Relaxed surfaces of LaMgNi2 (Pmma)

Miller indices refer to the conventional cell with roughly a = 5.1 Å, b = 4.0 Å, c = 7.2 Å. A slab's termination, or an adsorbate's site, needn't be the most stable one. Unless it was free, the lattice is the bulk crystal's, which may come from another functional.

A (001) slab (4 La, 4 Mg and 8 Ni atoms), relaxed in PBEsol:
16
Lattice="4.0543 0 0 0 5.1513 0 0 0 27.6816" pbc="T T F"
Mg 0 3.864 7.91
La 2.027 1.288 8.339
Ni 2.027 3.864 9.573
Ni 0 0.024 10.212
Ni 0 2.551 10.212
Ni 2.027 1.288 10.908
La 2.027 3.864 12.173
Mg 0 1.288 12.627
Mg 0 3.864 15.054
La 2.027 1.288 15.508
Ni 2.027 3.864 16.773
Ni 0 2.6 17.469
Ni 0 5.127 17.469
Ni 2.027 1.288 18.108
La 2.027 3.864 19.343
Mg 0 1.288 19.771
